Relaxed point defects in PtN2 (Pa-3)

Each is one defect in a periodic cell, named by the atoms that it adds and removes. Nearby atoms may have rearranged, and its site needn't be the most stable one. Unless it was free, the lattice is the bulk crystal's, which may come from another functional.

Pd in place of one Pt atom (N64PdPt31, charge -2, atomic moments summing to 1.9 μB), relaxed in r2SCAN:
96
Lattice="9.6409 0 0 0 9.6409 0 0 0 9.6409" pbc="T T T"
Pt 2.417 2.405 0
Pt 7.241 2.408 0
N 4.413 1.998 0.405
N 9.234 2.023 0.411
N 2.819 4.417 0.411
N 7.644 4.41 0.403
N 4.415 6.822 0.408
N 9.238 6.826 0.399
N 2.819 9.24 0.4
N 7.608 9.221 0.412
N 2.001 2.001 1.999
N 6.824 1.999 1.995
N 0.409 4.41 1.998
N 5.231 4.411 1.996
N 1.998 6.825 1.998
N 6.821 6.821 1.997
N 0.413 9.23 2.011
N 5.229 9.233 1.998
Pt 2.402 0.002 2.409
Pt 0.002 2.41 2.401
Pt 4.823 2.409 2.406
Pt 2.409 4.824 2.406
Pt 7.232 4.819 2.405
Pt 0.003 7.238 2.405
Pt 4.821 7.232 2.406
Pt 7.228 9.637 2.398
N 4.414 0.411 2.818
N 9.234 0.404 2.812
N 2.82 2.818 2.818
N 7.645 2.817 2.814
N 4.413 5.23 2.816
N 9.23 5.227 2.816
N 2.819 7.643 2.815
N 7.639 7.641 2.813
N 2 0.408 4.407
N 6.824 0.408 4.41
N 0.41 2.819 4.412
N 5.231 2.819 4.408
N 2.001 5.228 4.407
N 6.823 5.228 4.407
N 0.407 7.641 4.404
N 5.227 7.642 4.409
Pt 0.001 0 4.818
Pt 4.821 0 4.818
Pt 2.41 2.408 4.821
Pt 7.234 2.408 4.82
Pt 0.002 4.82 4.817
Pt 4.822 4.82 4.819
Pt 2.408 7.231 4.816
Pt 7.231 7.231 4.815
N 4.414 1.999 5.226
N 9.236 2 5.228
N 2.82 4.412 5.227
N 7.642 4.412 5.227
N 4.411 6.821 5.227
N 9.233 6.822 5.221
N 2.818 9.231 5.225
N 7.643 9.232 5.228
N 2.003 2 6.822
N 6.825 1.998 6.822
N 0.412 4.414 6.818
N 5.229 4.41 6.821
N 1.998 6.824 6.822
N 6.823 6.823 6.818
N 0.407 9.236 6.823
N 5.227 9.229 6.818
Pt 2.413 0.004 7.236
Pt 4.822 2.408 7.23
Pt 9.64 2.402 7.228
Pt 2.411 4.822 7.229
Pt 7.233 4.817 7.227
Pt 0 7.231 7.233
Pt 4.819 7.231 7.228
Pt 7.239 9.638 7.226
N 4.412 0.407 7.638
N 9.228 0.411 7.623
N 2.822 2.819 7.639
N 7.646 2.817 7.639
N 4.412 5.228 7.64
N 9.233 5.231 7.637
N 2.818 7.642 7.641
N 7.642 7.64 7.637
N 2.033 0.419 9.224
N 6.823 0.4 9.236
N 0.404 2.813 9.235
N 5.228 2.819 9.228
N 1.999 5.23 9.231
N 6.824 5.223 9.224
N 0.41 7.617 9.222
N 5.229 7.642 9.23
Pt 4.821 -0.001 9.639
Pt 0.001 4.82 9.638
Pt 4.821 4.82 9.639
Pt 2.402 7.231 9.637
Pt 7.225 7.235 9.635
Pd 0 9.639 9.636

Pd in place of one Pt atom (N64PdPt31), relaxed in r2SCAN:
96
Lattice="9.6409 0 0 0 9.6409 0 0 0 9.6409" pbc="T T T"
Pd 0.004 0.005 0.005
Pt 4.825 0.005 0.005
Pt 2.414 2.413 0.006
Pt 7.237 2.414 0.006
Pt 0.005 4.826 0.005
Pt 4.826 4.826 0.005
Pt 2.412 7.237 0.005
Pt 7.236 7.238 0.004
N 4.416 2.004 0.415
N 9.236 2.013 0.416
N 2.825 4.416 0.416
N 7.645 4.417 0.415
N 4.415 6.826 0.414
N 9.239 6.833 0.41
N 2.816 9.241 0.413
N 7.635 9.235 0.418
N 2.005 2.007 2.006
N 6.826 2.006 2.006
N 0.415 4.416 2.004
N 5.236 4.416 2.005
N 2.004 6.828 2.006
N 6.825 6.827 2.005
N 0.416 9.235 2.015
N 5.234 9.237 2.005
Pt 2.413 0.007 2.414
Pt 7.236 0.005 2.413
Pt 0.006 2.414 2.413
Pt 4.826 2.415 2.415
Pt 2.415 4.827 2.415
Pt 7.236 4.826 2.414
Pt 0.005 7.237 2.414
Pt 4.825 7.237 2.415
N 4.415 0.416 2.825
N 9.239 0.411 2.815
N 2.827 2.826 2.825
N 7.648 2.825 2.824
N 4.416 5.236 2.825
N 9.237 5.235 2.824
N 2.826 7.647 2.824
N 7.646 7.645 2.824
N 2.005 0.415 4.414
N 6.826 0.413 4.414
N 0.415 2.827 4.415
N 5.235 2.827 4.416
N 2.006 5.236 4.414
N 6.827 5.234 4.413
N 0.413 7.647 4.416
N 5.234 7.647 4.416
Pt 0.004 0.005 4.825
Pt 4.825 0.005 4.826
Pt 2.415 2.415 4.826
Pt 7.237 2.414 4.826
Pt 0.006 4.826 4.825
Pt 4.827 4.827 4.827
Pt 2.414 7.236 4.826
Pt 7.234 7.235 4.825
N 4.417 2.005 5.235
N 9.237 2.004 5.234
N 2.825 4.417 5.236
N 7.646 4.415 5.236
N 4.415 6.826 5.235
N 9.236 6.825 5.234
N 2.824 9.238 5.236
N 7.645 9.236 5.236
N 2.004 2.007 6.827
N 6.825 2.005 6.827
N 0.415 4.415 6.826
N 5.235 4.415 6.827
N 2.003 6.827 6.826
N 6.825 6.826 6.826
N 0.41 9.239 6.836
N 5.235 9.235 6.826
Pt 2.413 0.006 7.237
Pt 7.237 0.004 7.237
Pt 0.004 2.412 7.236
Pt 4.826 2.414 7.236
Pt 2.415 4.826 7.237
Pt 7.236 4.826 7.235
Pt 0.003 7.237 7.237
Pt 4.825 7.235 7.235
N 4.415 0.414 7.646
N 9.233 0.416 7.635
N 2.826 2.825 7.646
N 7.647 2.824 7.646
N 4.415 5.235 7.646
N 9.236 5.235 7.645
N 2.825 7.646 7.645
N 7.647 7.645 7.645
N 2.015 0.416 9.233
N 6.834 0.411 9.238
N 0.411 2.818 9.24
N 5.234 2.826 9.238
N 2.006 5.235 9.236
N 6.826 5.235 9.234
N 0.415 7.637 9.234
N 5.234 7.648 9.236

Pd in place of one Pt atom (N64PdPt31, charge -1, atomic moments summing to 0.9 μB), relaxed in r2SCAN:
96
Lattice="9.6409 0 0 0 9.6409 0 0 0 9.6409" pbc="T T T"
N 4.411 2 0.405
N 9.231 2.013 0.403
N 2.82 4.415 0.407
N 7.642 4.412 0.401
N 4.413 6.825 0.406
N 9.238 6.831 0.403
N 2.809 9.238 0.408
N 7.637 9.233 0.402
N 2.001 2.001 1.999
N 6.825 2.003 1.99
N 0.41 4.411 1.993
N 5.231 4.415 1.995
N 2 6.826 2.002
N 6.825 6.826 1.994
N 0.419 9.226 2.031
N 5.233 9.236 1.994
Pt 2.407 0.003 2.416
Pt 7.238 0.002 2.396
Pt 0.005 2.409 2.397
Pt 4.825 2.411 2.403
Pt 2.41 4.825 2.405
Pt 7.233 4.822 2.402
Pt 0.004 7.237 2.413
Pt 4.824 7.235 2.405
N 4.418 0.415 2.814
N 9.238 0.407 2.817
N 2.822 2.821 2.815
N 7.647 2.821 2.808
N 4.412 5.234 2.815
N 9.231 5.227 2.813
N 2.823 7.644 2.82
N 7.644 7.645 2.813
N 2.001 0.411 4.409
N 6.822 0.411 4.402
N 0.412 2.824 4.404
N 5.232 2.824 4.405
N 2.001 5.233 4.406
N 6.824 5.232 4.403
N 0.408 7.643 4.409
N 5.228 7.646 4.407
Pt 0.001 0.004 4.815
Pt 4.821 0.003 4.816
Pt 2.411 2.412 4.818
Pt 7.234 2.413 4.812
Pt 0.002 4.823 4.815
Pt 4.822 4.824 4.816
Pt 2.408 7.233 4.82
Pt 7.229 7.234 4.814
N 4.414 2.002 5.224
N 9.234 2.004 5.22
N 2.82 4.415 5.228
N 7.643 4.414 5.225
N 4.411 6.824 5.226
N 9.23 6.823 5.224
N 2.82 9.235 5.23
N 7.641 9.234 5.222
N 1.998 2.002 6.817
N 6.822 2.004 6.812
N 0.411 4.419 6.816
N 5.23 4.413 6.817
N 1.997 6.827 6.823
N 6.822 6.826 6.817
N 0.402 9.241 6.814
N 5.223 9.233 6.817
Pt 2.404 0.006 7.235
Pt 7.235 0.003 7.215
Pt 4.821 2.412 7.226
Pt 9.64 2.409 7.215
Pt 2.41 4.826 7.227
Pt 7.232 4.822 7.225
Pt 4.819 7.235 7.227
Pt 9.639 7.237 7.233
N 4.408 0.412 7.637
N 9.221 0.422 7.599
N 2.818 2.821 7.637
N 7.644 2.822 7.629
N 4.411 5.233 7.638
N 9.232 5.234 7.637
N 2.819 7.646 7.64
N 7.643 7.646 7.633
N 2.004 0.412 9.231
N 6.832 0.407 9.224
N 0.405 2.814 9.228
N 5.228 2.822 9.226
N 2.001 5.233 9.228
N 6.822 5.231 9.223
N 0.413 7.628 9.227
N 5.231 7.647 9.226
Pd 0 0 9.634
Pt 4.821 0.003 9.637
Pt 2.407 2.408 9.639
Pt 7.236 2.411 9.633
Pt 0.001 4.824 9.636
Pt 4.821 4.824 9.636
Pt 2.406 7.234 9.639
Pt 7.235 7.239 9.634

Ta in place of one Pt atom (N64Pt31Ta, charge +1), loosely relaxed in r2SCAN:
96
Lattice="9.6409 0 0 0 9.6409 0 0 0 9.6409" pbc="T T T"
Pt 4.79 0.002 0.006
Pt 7.22 2.412 0
Pt 0.006 4.787 0.001
Pt 4.823 4.815 0.003
Pt 2.444 7.197 0.009
Pt 7.229 7.221 0.006
N 9.241 1.949 0.384
N 4.399 1.998 0.41
N 2.831 4.389 0.409
N 7.644 4.408 0.41
N 4.425 6.812 0.415
N 9.25 6.769 0.428
N 2.799 9.221 0.407
N 7.558 9.266 0.484
N 0.384 9.243 1.941
N 1.99 1.991 1.991
N 6.805 2.005 2.007
N 0.41 4.399 1.998
N 5.229 4.405 2.003
N 2.007 6.806 2.006
N 6.816 6.819 2.01
N 5.205 9.233 2.013
Pt 7.199 0.007 2.442
Pt 4.809 2.407 2.41
Pt 9.635 2.4 2.394
Pt 2.411 4.808 2.406
Pt 7.228 4.817 2.41
Pt 0.001 7.218 2.41
Pt 4.816 7.226 2.414
Pt 2.395 9.635 2.399
N 4.389 0.408 2.83
N 9.221 0.408 2.799
N 2.813 2.811 2.812
N 7.638 2.819 2.816
N 4.409 5.225 2.82
N 9.233 5.218 2.821
N 2.819 7.636 2.82
N 7.637 7.639 2.826
N 1.999 0.409 4.396
N 6.813 0.415 4.421
N 0.408 2.829 4.386
N 5.225 2.823 4.408
N 2.004 5.228 4.404
N 6.821 5.23 4.407
N 0.41 7.644 4.406
N 5.227 7.643 4.412
Pt 0.002 0.005 4.79
Pt 4.815 0.004 4.823
Pt 2.407 2.409 4.809
Pt 7.226 2.414 4.815
Pt 0.004 4.821 4.815
Pt 4.82 4.82 4.819
Pt 2.41 7.227 4.818
Pt 7.225 7.229 4.822
N 4.406 2.003 5.227
N 9.233 2.012 5.204
N 2.821 4.408 5.226
N 7.642 4.412 5.227
N 4.41 6.819 5.23
N 9.231 6.823 5.227
N 2.82 9.231 5.222
N 7.637 9.235 5.231
N 2.004 2.008 6.807
N 6.818 2.011 6.817
N 0.417 4.424 6.812
N 5.23 4.411 6.82
N 2.009 6.817 6.819
N 6.818 6.82 6.818
N 5.228 9.232 6.824
N 0.429 9.251 6.777
Pt 2.413 0.001 7.22
Pt 7.222 0.008 7.229
Pt 0.008 2.445 7.197
Pt 4.818 2.412 7.228
Pt 2.416 4.816 7.226
Pt 7.23 4.823 7.223
Pt 0.007 7.228 7.221
Pt 4.824 7.225 7.229
N 4.409 0.411 7.644
N 9.264 0.49 7.558
N 2.821 2.818 7.637
N 7.642 2.827 7.635
N 4.412 5.228 7.642
N 9.236 5.231 7.637
N 2.829 7.635 7.64
N 7.638 7.636 7.636
N 1.952 0.387 9.241
N 6.773 0.43 9.25
N 0.407 2.799 9.22
N 5.221 2.822 9.233
N 2.014 5.204 9.232
N 6.824 5.227 9.229
N 5.231 7.639 9.235
N 0.484 7.55 9.266
Ta 9.454 9.444 9.446
Pt 2.401 2.396 9.636

Ta in place of one Pt atom (N64Pt31Ta, charge -1, atomic moments summing to 1.6 μB), loosely relaxed in r2SCAN:
96
Lattice="9.6409 0 0 0 9.6409 0 0 0 9.6409" pbc="T T T"
Ta 0.007 0.012 0.007
N 4.417 1.998 0.407
N 9.228 2.031 0.406
N 2.82 4.418 0.41
N 7.641 4.412 0.403
N 4.413 6.821 0.407
N 9.225 6.799 0.407
N 2.847 9.229 0.411
N 7.614 9.226 0.408
N 2.005 2.001 2.002
N 6.821 2.001 1.995
N 0.41 4.413 1.995
N 5.23 4.411 1.997
N 2 6.821 2.001
N 6.818 6.821 1.996
N 0.418 9.221 2.034
N 5.231 9.233 1.997
Pt 0.004 2.418 2.411
Pt 4.825 2.409 2.407
Pt 2.409 4.823 2.408
Pt 7.23 4.821 2.403
Pt 0.001 7.229 2.411
Pt 4.821 7.232 2.407
Pt 2.413 9.64 2.423
Pt 7.22 9.639 2.406
N 4.418 0.412 2.818
N 9.228 0.411 2.843
N 2.824 2.821 2.82
N 7.642 2.82 2.816
N 4.411 5.231 2.817
N 9.229 5.228 2.816
N 2.822 7.639 2.821
N 7.639 7.641 2.815
N 2 0.407 4.411
N 6.822 0.41 4.41
N 0.412 2.819 4.413
N 5.232 2.82 4.408
N 2.001 5.227 4.408
N 6.823 5.229 4.404
N 0.409 7.639 4.408
N 5.23 7.642 4.408
Pt 2.411 2.408 4.822
Pt 7.232 2.408 4.818
Pt 0.001 4.819 4.817
Pt 4.822 4.82 4.818
Pt 2.409 7.229 4.819
Pt 7.23 7.23 4.815
Pt 0 9.639 4.818
Pt 4.822 9.64 4.818
N 4.413 1.998 5.226
N 9.233 1.998 5.226
N 2.821 4.41 5.229
N 7.642 4.411 5.225
N 4.411 6.82 5.227
N 9.231 6.817 5.22
N 2.821 9.227 5.227
N 7.642 9.23 5.226
N 2.004 1.998 6.822
N 6.822 2.001 6.817
N 0.412 4.412 6.818
N 5.23 4.41 6.819
N 2 6.821 6.819
N 6.819 6.821 6.816
N 0.412 9.225 6.793
N 5.224 9.228 6.819
Pt 2.421 0.001 7.229
Pt 0.001 2.41 7.224
Pt 4.823 2.407 7.229
Pt 2.412 4.82 7.23
Pt 7.231 4.819 7.225
Pt 4.819 7.23 7.228
Pt 9.638 7.222 7.221
Pt 7.23 9.639 7.216
N 4.411 0.407 7.639
N 9.225 0.406 7.609
N 2.826 2.82 7.638
N 7.643 2.821 7.635
N 4.411 5.23 7.639
N 9.231 5.227 7.638
N 2.822 7.64 7.641
N 7.64 7.64 7.634
N 2.033 0.415 9.224
N 6.799 0.41 9.225
N 0.416 2.848 9.223
N 5.229 2.82 9.229
N 2 5.231 9.229
N 6.82 5.225 9.224
N 0.406 7.621 9.221
N 5.226 7.643 9.228
Pt 4.823 -0.001 9.639
Pt 2.426 2.41 9.639
Pt 7.229 2.418 9.636
Pt 0.001 4.823 9.636
Pt 4.821 4.822 9.638
Pt 2.41 7.225 9.639
Pt 7.22 7.231 9.636

Ta in place of one Pt atom (N64Pt31Ta, charge -3), loosely relaxed in r2SCAN:
96
Lattice="9.6409 0 0 0 9.6409 0 0 0 9.6409" pbc="T T T"
Pt 2.413 7.211 0.005
N 4.419 1.993 0.401
N 9.25 1.985 0.421
N 2.82 4.408 0.406
N 7.637 4.402 0.4
N 4.413 6.813 0.408
N 9.228 6.798 0.415
N 2.824 9.219 0.414
N 7.605 9.216 0.415
N 2.001 1.999 2.002
N 6.817 1.996 1.997
N 0.407 4.41 1.992
N 5.227 4.404 1.994
N 1.998 6.815 2.003
N 6.815 6.818 1.999
N 0.413 9.242 1.995
N 5.221 9.226 2.003
Pt 0.003 2.418 2.411
Pt 4.819 2.405 2.403
Pt 2.408 4.819 2.408
Pt 7.231 4.818 2.397
Pt 4.815 7.226 2.408
Pt 9.64 7.233 2.406
Pt 2.407 9.639 2.411
Pt 7.21 9.639 2.411
N 4.407 0.406 2.819
N 9.226 0.417 2.823
N 2.821 2.82 2.813
N 7.637 2.818 2.814
N 4.411 5.223 2.813
N 9.227 5.228 2.814
N 2.814 7.633 2.816
N 7.631 7.642 2.807
N 1.999 0.406 4.409
N 6.813 0.408 4.414
N 0.41 2.823 4.41
N 5.227 2.818 4.408
N 1.996 5.226 4.408
N 6.82 5.227 4.407
N 0.403 7.636 4.409
N 5.225 7.637 4.407
Pt 2.41 2.405 4.819
Pt 7.229 2.407 4.815
Pt 4.816 4.817 4.818
Pt 9.638 4.82 4.82
Pt 2.403 7.228 4.818
Pt 7.227 7.224 4.814
Pt 4.814 9.638 4.818
Pt 9.638 9.639 4.806
N 4.409 1.997 5.224
N 9.232 2.003 5.217
N 2.814 4.409 5.228
N 7.638 4.411 5.22
N 4.409 6.817 5.226
N 9.229 6.819 5.217
N 2.817 9.228 5.216
N 7.635 9.227 5.219
N 2.003 1.992 6.823
N 6.816 2.003 6.815
N 0.411 4.41 6.826
N 5.226 4.41 6.816
N 1.997 6.821 6.82
N 6.816 6.812 6.819
N 0.41 9.223 6.779
N 5.221 9.222 6.821
Pt 4.815 2.403 7.225
Pt 9.634 2.41 7.216
Pt 2.405 4.817 7.232
Pt 7.229 4.813 7.224
Pt 4.814 7.222 7.229
Pt 9.632 7.219 7.225
Pt 2.417 9.635 7.225
Pt 7.216 9.634 7.214
N 4.406 0.402 7.639
N 9.221 0.425 7.575
N 2.818 2.811 7.634
N 7.636 2.819 7.63
N 4.408 5.228 7.637
N 9.232 5.224 7.648
N 2.813 7.636 7.639
N 7.63 7.632 7.631
N 1.993 0.396 9.24
N 6.793 0.404 9.223
N 0.419 2.821 9.227
N 5.224 2.812 9.224
N 2.002 5.222 9.231
N 6.819 5.213 9.226
N 5.215 7.636 9.229
N 0.42 7.635 9.252
Pt 2.421 2.394 9.637
Pt 7.229 2.409 9.635
Pt -0.001 4.812 9.64
Pt 4.819 4.812 9.638
Pt 7.21 7.224 9.639
Pt 4.808 9.633 9.637
Ta 9.578 9.623 9.565

Ta in place of one Pt atom (N64Pt31Ta, charge -2, atomic moments summing to 2.5 μB), relaxed in r2SCAN:
96
Lattice="9.6409 0 0 0 9.6409 0 0 0 9.6409" pbc="T T T"
N 4.416 1.999 0.404
N 9.228 2.02 0.41
N 2.821 4.415 0.41
N 7.641 4.413 0.405
N 4.419 6.821 0.411
N 9.231 6.804 0.409
N 2.839 9.227 0.409
N 7.615 9.227 0.41
N 2.003 2.003 2
N 6.821 2.004 1.996
N 0.409 4.411 1.994
N 5.23 4.412 1.999
N 1.999 6.821 2
N 6.82 6.824 2
N 0.415 9.229 2.023
N 5.23 9.234 1.998
Pt 2.407 -0.001 2.417
Pt 7.219 0.002 2.409
Pt 0.002 2.422 2.406
Pt 4.824 2.41 2.405
Pt 2.409 4.823 2.407
Pt 7.231 4.822 2.406
Pt 0.002 7.235 2.416
Pt 4.822 7.233 2.408
N 4.416 0.412 2.817
N 9.229 0.412 2.841
N 2.824 2.821 2.817
N 7.643 2.822 2.817
N 4.411 5.23 2.818
N 9.229 5.225 2.815
N 2.822 7.639 2.818
N 7.638 7.646 2.816
N 2 0.406 4.409
N 6.822 0.411 4.416
N 0.414 2.82 4.416
N 5.232 2.821 4.408
N 2.001 5.226 4.407
N 6.823 5.23 4.408
N 0.407 7.641 4.407
N 5.227 7.643 4.411
Pt 0 0 4.818
Pt 4.821 0 4.819
Pt 2.411 2.407 4.821
Pt 7.234 2.41 4.818
Pt 0.001 4.82 4.817
Pt 4.822 4.821 4.819
Pt 2.407 7.229 4.819
Pt 7.229 7.232 4.815
N 4.415 1.998 5.224
N 9.236 2 5.226
N 2.82 4.41 5.226
N 7.642 4.413 5.227
N 4.41 6.821 5.227
N 9.229 6.82 5.218
N 2.82 9.228 5.22
N 7.642 9.233 5.226
N 2.005 1.995 6.819
N 6.821 2.002 6.818
N 0.413 4.415 6.819
N 5.231 4.41 6.819
N 2 6.819 6.818
N 6.819 6.821 6.819
N 0.413 9.227 6.793
N 5.226 9.228 6.819
Pt 7.234 0 7.218
Pt -0.001 2.405 7.216
Pt 4.821 2.407 7.227
Pt 2.411 4.82 7.228
Pt 7.233 4.818 7.227
Pt -0.001 7.219 7.227
Pt 4.818 7.229 7.229
Pt 2.422 9.639 7.226
N 4.411 0.406 7.638
N 9.227 0.411 7.61
N 2.823 2.817 7.635
N 7.644 2.82 7.636
N 4.412 5.228 7.639
N 9.234 5.228 7.641
N 2.821 7.637 7.64
N 7.641 7.639 7.636
N 2.027 0.413 9.224
N 6.803 0.412 9.226
N 0.412 2.836 9.225
N 5.223 2.82 9.225
N 2.002 5.227 9.23
N 6.821 5.225 9.225
N 0.414 7.62 9.223
N 5.227 7.642 9.231
Pt 4.821 0 9.639
Pt 2.422 2.407 9.637
Pt 7.231 2.422 9.639
Pt 0.001 4.82 9.638
Pt 4.821 4.821 9.639
Pt 2.411 7.217 9.637
Pt 7.221 7.232 9.639
Ta 0.001 9.64 9.637

Ta in place of one Pt atom (N64Pt31Ta, atomic moments summing to 0.8 μB), loosely relaxed in r2SCAN:
96
Lattice="9.6409 0 0 0 9.6409 0 0 0 9.6409" pbc="T T T"
Pt 7.223 7.226 0
Ta 0.212 9.635 0.075
N 4.426 2.009 0.4
N 9.217 2.002 0.396
N 2.815 4.43 0.41
N 7.634 4.409 0.406
N 4.403 6.826 0.399
N 9.209 6.786 0.415
N 2.856 9.243 0.392
N 7.666 9.237 0.398
N 2.004 2.014 1.996
N 6.82 2.001 1.998
N 0.404 4.406 1.996
N 5.226 4.413 1.994
N 1.991 6.825 2
N 6.813 6.819 1.999
N 5.227 9.231 1.99
N 0.363 9.203 2.067
Pt 2.407 0.009 2.408
Pt 4.821 2.415 2.403
Pt 9.637 2.412 2.411
Pt 2.405 4.826 2.408
Pt 7.224 4.818 2.407
Pt 4.814 7.23 2.403
Pt 9.627 7.211 2.43
Pt 7.224 9.64 2.411
N 4.41 0.412 2.81
N 2.823 2.826 2.819
N 7.639 2.82 2.819
N 4.406 5.232 2.815
N 9.223 5.216 2.82
N 2.816 7.642 2.816
N 7.631 7.635 2.824
N 9.203 0.409 2.871
N 1.993 0.408 4.405
N 6.816 0.407 4.411
N 0.407 2.818 4.413
N 5.23 2.822 4.405
N 1.995 5.227 4.407
N 6.817 5.226 4.406
N 0.398 7.636 4.418
N 5.225 7.64 4.403
Pt 9.631 -0.001 4.837
Pt 2.408 2.41 4.817
Pt 7.228 2.407 4.819
Pt 4.816 4.821 4.815
Pt 9.636 4.814 4.82
Pt 2.403 7.226 4.816
Pt 7.223 7.225 4.819
Pt 4.819 9.64 4.812
N 4.412 2 5.223
N 9.229 1.998 5.233
N 2.817 4.41 5.228
N 7.637 4.407 5.228
N 4.405 6.819 5.222
N 9.224 6.812 5.228
N 2.818 9.224 5.215
N 7.635 9.226 5.234
N 2.007 2.007 6.815
N 6.825 1.998 6.819
N 0.407 4.408 6.817
N 5.227 4.412 6.815
N 1.993 6.821 6.815
N 6.815 6.818 6.819
N 0.408 9.224 6.821
N 5.238 9.228 6.805
Pt 2.432 0.006 7.2
Pt 0 2.405 7.229
Pt 4.828 2.411 7.221
Pt 2.407 4.826 7.224
Pt 7.227 4.818 7.226
Pt 4.819 7.229 7.222
Pt 9.629 7.213 7.224
Pt 7.234 9.638 7.227
N 4.429 0.408 7.625
N 2.832 2.831 7.629
N 7.645 2.819 7.637
N 4.407 5.232 7.634
N 9.225 5.221 7.638
N 2.82 7.642 7.628
N 7.637 7.634 7.639
N 9.227 0.396 7.661
N 6.835 0.405 9.23
N 2.114 0.466 9.165
N 0.408 2.835 9.222
N 5.24 2.83 9.223
N 1.992 5.24 9.227
N 6.815 5.224 9.225
N 0.361 7.621 9.218
N 5.227 7.645 9.221
Pt 4.848 0.002 9.633
Pt 2.436 2.438 9.63
Pt 7.231 2.413 9.637
Pt 4.817 4.826 9.634
Pt 9.633 4.816 9.638
Pt 2.401 7.238 9.632

Ti in place of one Pt atom (N64Pt31Ti), loosely relaxed in r2SCAN:
96
Lattice="9.6409 0 0 0 9.6409 0 0 0 9.6409" pbc="T T T"
Pt 9.64 4.8 0
Pt 7.232 7.226 0.001
N 4.403 1.996 0.406
N 9.237 1.969 0.396
N 2.821 4.401 0.409
N 7.639 4.408 0.409
N 4.415 6.813 0.41
N 9.24 6.791 0.415
N 2.804 9.23 0.401
N 7.597 9.247 0.444
N 1.99 1.991 1.99
N 6.81 1.999 2
N 0.407 4.404 1.997
N 5.228 4.407 1.998
N 2 6.812 1.998
N 6.817 6.818 2.002
N 0.398 9.239 1.964
N 5.217 9.231 2.001
Pt 4.812 2.407 2.407
Pt 9.634 2.402 2.398
Pt 2.408 4.811 2.408
Pt 7.229 4.817 2.41
Pt 0 7.227 2.406
Pt 4.818 7.229 2.41
Pt 2.399 9.635 2.401
Pt 7.218 9.64 2.42
N 4.402 0.407 2.821
N 9.231 0.403 2.802
N 2.814 2.811 2.811
N 7.638 2.815 2.815
N 4.408 5.227 2.816
N 9.23 5.221 2.82
N 2.818 7.636 2.815
N 7.639 7.638 2.819
N 1.998 0.407 4.399
N 6.816 0.412 4.411
N 0.407 2.821 4.4
N 5.226 2.818 4.407
N 1.998 5.227 4.405
N 6.818 5.229 4.407
N 0.408 7.641 4.407
N 5.228 7.64 4.41
Pt 0 -0.001 4.803
Pt 2.408 2.407 4.811
Pt 7.229 2.412 4.817
Pt 4.816 4.816 4.816
Pt 9.639 4.816 4.816
Pt 2.41 7.229 4.816
Pt 7.231 7.231 4.819
Pt 4.816 9.639 4.815
N 4.408 1.997 5.227
N 9.231 2.001 5.216
N 2.816 4.408 5.228
N 7.638 4.411 5.23
N 4.411 6.816 5.228
N 9.231 6.817 5.227
N 2.818 9.23 5.224
N 7.638 9.234 5.23
N 1.997 2.001 6.811
N 6.815 2.002 6.818
N 0.412 4.414 6.814
N 5.229 4.41 6.817
N 2 6.818 6.817
N 6.817 6.819 6.818
N 0.415 9.242 6.802
N 5.227 9.231 6.817
Pt 2.409 0 7.227
Pt 7.228 0.002 7.232
Pt 4.816 2.411 7.229
Pt 9.64 2.422 7.216
Pt 2.41 4.818 7.228
Pt 7.23 4.82 7.229
Pt 0.001 7.231 7.226
Pt 4.819 7.229 7.229
N 4.41 0.408 7.638
N 9.245 0.449 7.599
N 2.817 2.816 7.635
N 7.64 2.82 7.636
N 4.41 5.228 7.637
N 9.233 5.228 7.637
N 2.822 7.636 7.637
N 7.639 7.637 7.638
N 1.975 0.399 9.235
N 6.798 0.415 9.241
N 0.401 2.804 9.229
N 5.223 2.82 9.229
N 2.002 5.216 9.229
N 6.817 5.226 9.229
N 0.443 7.589 9.247
N 5.228 7.639 9.233
Ti 9.53 9.514 9.519
Pt 4.803 0 9.64
Pt 2.403 2.399 9.635
Pt 7.228 2.407 9.64
Pt 4.816 4.815 9.639
Pt 2.421 7.215 9.639
